Relaxed structures: Pm-3m Sr3SnO(110) on P42/mnm RuO2(110)

3 cells of Sr3SnO(110) on 6 of RuO2(110), with [1-11] along [001]; the film is strained by +5.0% and +0.6% in the plane and −1.1% along its normal. The learned potential PET-MAD placed the film on the substrate, for up to three pairs of terminations. DFT then relaxed up to 6 Å on each side of the interface, with the rest of the substrate held and the rest of the film rigid, and the same atoms of each slab alone.

The interface (108 O, 48 Ru, 12 Sn and 36 Sr atoms), relaxed in r2SCAN+rVV10:
204
Lattice="9.3307 0 0 0 12.639 0 0 0 40.32" pbc="T T F"
O 3.106 0.005 6.633
O 6.216 0.005 6.633
O 9.326 0.005 6.633
O 3.106 6.324 6.633
O 6.216 6.324 6.633
O 9.326 6.324 6.633
Ru 1.553 0.001 7.725
Ru 4.663 0.001 7.725
Ru 7.773 0.001 7.725
Ru 1.553 6.321 7.725
Ru 4.663 6.321 7.725
Ru 7.773 6.321 7.725
O 1.556 1.961 7.757
O 4.666 1.961 7.757
O 7.777 1.961 7.757
O 1.558 4.363 7.756
O 4.668 4.363 7.756
O 7.778 4.363 7.756
O 1.556 8.28 7.757
O 4.666 8.28 7.757
O 7.777 8.28 7.757
O 1.558 10.682 7.756
O 4.668 10.682 7.756
O 7.778 10.682 7.756
Ru 0.002 3.162 7.902
Ru 3.112 3.162 7.902
Ru 6.223 3.162 7.902
Ru 0.002 9.482 7.902
Ru 3.112 9.482 7.902
Ru 6.223 9.482 7.902
O 0.002 0.001 9.015
O 3.112 0.001 9.015
O 6.222 0.001 9.015
O 0.002 6.321 9.015
O 3.112 6.321 9.015
O 6.222 6.321 9.015
O 3.109 3.159 9.771
O 6.219 3.159 9.771
O 9.33 3.159 9.771
O 3.109 9.479 9.771
O 6.219 9.479 9.771
O 9.33 9.479 9.771
Ru 0.001 0.002 10.955
Ru 3.112 0.002 10.955
Ru 6.222 0.002 10.955
O 1.556 1.221 10.97
O 4.667 1.221 10.97
O 7.777 1.221 10.97
Ru 1.555 3.16 10.985
Ru 4.665 3.16 10.985
Ru 7.775 3.16 10.985
O 1.557 5.1 10.971
O 4.667 5.1 10.971
O 7.777 5.1 10.971
Ru 0.001 6.322 10.955
Ru 3.112 6.322 10.955
Ru 6.222 6.322 10.955
O 1.556 7.54 10.97
O 4.667 7.54 10.97
O 7.777 7.54 10.97
Ru 1.555 9.48 10.985
Ru 4.665 9.48 10.985
Ru 7.775 9.48 10.985
O 1.557 11.42 10.971
O 4.667 11.42 10.971
O 7.777 11.42 10.971
O 0 3.16 12.204
O 3.11 3.16 12.204
O 6.221 3.16 12.204
O 0 9.479 12.204
O 3.11 9.479 12.204
O 6.221 9.479 12.204
O 0 0 12.905
O 3.11 0 12.905
O 6.221 0 12.905
O 0 6.319 12.905
O 3.11 6.319 12.905
O 6.221 6.319 12.905
Ru 1.558 0.003 14.128
Ru 4.664 0.012 14.117
Ru 7.779 0.002 14.119
O 1.555 1.935 14.148
O 4.664 1.942 14.131
O 7.775 1.934 14.141
Ru 3.107 3.162 14.147
Ru 4.663 6.316 14.128
Ru 7.787 6.316 14.148
O 1.551 8.248 14.146
O 7.774 8.249 14.145
O 4.664 8.252 14.14
Ru 3.106 9.479 14.146
Ru 6.218 9.478 14.144
Ru 9.33 9.478 14.146
O 4.663 10.708 14.146
O 7.774 10.706 14.147
Ru 6.224 3.161 14.151
Ru 9.328 3.158 14.158
O 1.549 4.386 14.165
O 4.668 4.384 14.152
O 7.776 4.385 14.157
Ru 1.543 6.316 14.15
O 1.555 10.709 14.153
O 3.15 0.024 15.328
O 6.211 0.028 15.302
O 9.314 0.015 15.339
O 3.123 6.296 15.342
O 6.219 6.3 15.338
O 9.309 6.304 15.407
O 3.098 3.121 16.08
O 6.229 3.123 16.087
O 9.319 3.115 16.108
O 3.102 9.45 16.07
O 0.002 9.46 16.068
O 6.206 9.454 16.064
Ru 3.074 6.315 17.249
Ru 6.217 6.298 17.204
O 7.798 11.379 17.232
Ru 6.233 12.54 17.17
Ru 0.024 12.589 17.204
Ru 3.027 12.57 17.193
O 4.649 1.148 17.286
O 7.776 1.135 17.323
Ru 4.657 3.107 17.266
Ru 7.774 3.066 17.321
Ru 1.552 3.162 17.314
O 1.562 5.064 17.318
O 1.553 7.517 17.287
O 4.669 7.503 17.336
Ru 1.557 9.391 17.284
Ru 4.649 9.44 17.316
Ru 7.763 9.473 17.273
O 4.635 11.372 17.277
O 7.766 5.046 17.446
O 4.656 5.061 17.35
Ru 0.034 6.293 17.379
O 7.758 7.512 17.458
O 1.534 1.194 17.604
O 1.548 11.366 17.722
O 6.178 9.486 18.51
O 3.139 3.027 18.633
O 0.002 3.126 18.626
O 3.151 9.378 18.556
O 9.3 9.422 18.604
O 6.161 3.162 18.771
Sr 4.861 1.37 19.718
Sr 4.413 4.767 19.846
Sr 7.896 4.539 19.897
Sr 7.579 8.407 19.97
Sr 1.626 10.344 20.008
Sr 1.463 1.921 20.125
Sn 1.294 6.589 20.441
O 6.277 6.505 20.997
O 1.114 12.32 21.265
O 3.86 2.969 21.467
Sr 4.455 7.828 21.896
Sn 5.469 11.138 22.223
Sr 8.423 12.495 22.392
Sn 8.767 3.098 22.674
Sr 2.472 4.309 22.904
Sr 5.45 2.252 23.041
Sr 7.763 6.52 23.03
Sr 2.269 11.709 23.189
Sn 7.305 10.272 24.84
Sr 1.211 8.254 24.928
Sn 0.999 1.915 25.026
Sn 4.347 6.133 25.048
O 8.846 6.229 25.24
O 2.621 10.439 25.275
Sr 4.524 12.333 25.341
O 5.718 1.895 25.358
Sr 7.33 4.08 25.382
Sr 7.313 0.91 26.794
Sr 4.203 3.017 26.794
Sr 1.093 5.123 26.794
Sr 7.313 7.23 26.794
Sr 4.203 9.336 26.794
Sr 1.093 11.443 26.794
Sr 1.142 1.924 28.564
O 2.638 4.072 28.564
Sn 7.25 4.125 28.586
Sr 4.252 6.137 28.564
Sn 1.03 8.338 28.586
O 5.748 8.286 28.564
Sr 7.362 10.35 28.564
O 8.858 12.498 28.564
Sn 4.14 12.551 28.586
Sr 7.195 0.994 30.18
Sr 0.974 5.207 30.18
Sr 4.084 9.42 30.18
Sr 4.074 3.092 30.639
Sr 7.185 7.305 30.639
Sr 0.964 11.518 30.639
O 5.983 1.827 32.146
Sn 0.937 2.013 32.071
O 9.093 6.04 32.146
Sn 4.048 6.226 32.071
O 2.873 10.253 32.146
Sn 7.158 10.439 32.071
Sr 7.258 4.115 32.176
Sr 1.038 8.328 32.176
Sr 4.148 12.541 32.176
Sr 7.598 0.674 33.57
Sr 1.377 4.887 33.57
Sr 4.487 9.1 33.57

The strained slab of Pm-3m Sr3SnO(110) alone (12 O, 12 Sn and 36 Sr atoms), relaxed in r2SCAN+rVV10:
60
Lattice="9.3307 0 0 0 12.639 0 0 0 26.88" pbc="T T F"
Sr 4.431 2.63 6.665
Sr 7.554 6.835 6.662
Sr 1.32 11.055 6.665
Sr 0.97 1.841 8.096
O 2.83 3.783 8.102
Sr 4.091 6.061 8.091
O 5.947 7.987 8.095
Sr 7.182 10.258 8.09
O 9.048 12.209 8.102
Sn 7.096 3.968 8.185
Sn 0.874 8.185 8.188
Sn 3.98 12.398 8.187
Sr 7.129 0.815 9.601
Sr 0.917 5.034 9.602
Sr 4.009 9.25 9.618
Sr 4.027 2.939 10.049
Sr 7.136 7.148 10.048
Sr 0.908 11.362 10.05
Sn 0.973 1.861 11.645
Sn 4.083 6.076 11.643
Sn 7.191 10.287 11.643
O 5.706 1.8 11.673
Sr 7.304 3.875 11.665
O 8.818 6.014 11.673
Sr 1.077 8.088 11.669
O 2.597 10.225 11.67
Sr 4.19 12.307 11.668
Sr 7.281 0.74 13.442
Sr 4.171 2.846 13.442
Sr 1.061 4.953 13.442
Sr 7.281 7.059 13.442
Sr 4.171 9.166 13.442
Sr 1.061 11.272 13.442
Sr 1.109 1.754 15.213
O 2.606 3.902 15.212
Sn 7.218 3.955 15.234
Sr 4.22 5.967 15.213
O 5.716 8.115 15.212
Sn 0.998 8.168 15.234
Sr 7.33 10.18 15.213
O 8.826 12.328 15.212
Sn 4.108 12.381 15.234
Sr 7.163 0.824 16.828
Sr 0.942 5.037 16.828
Sr 4.052 9.25 16.828
Sr 4.042 2.922 17.287
Sr 7.152 7.135 17.287
Sr 0.932 11.348 17.287
Sn 0.905 1.843 18.72
Sn 4.016 6.056 18.72
Sn 7.126 10.269 18.72
O 5.951 1.657 18.795
Sr 7.226 3.945 18.824
O 9.061 5.87 18.795
Sr 1.006 8.158 18.824
O 2.84 10.083 18.795
Sr 4.116 12.371 18.824
Sr 7.565 0.504 20.218
Sr 1.345 4.717 20.218
Sr 4.455 8.93 20.218
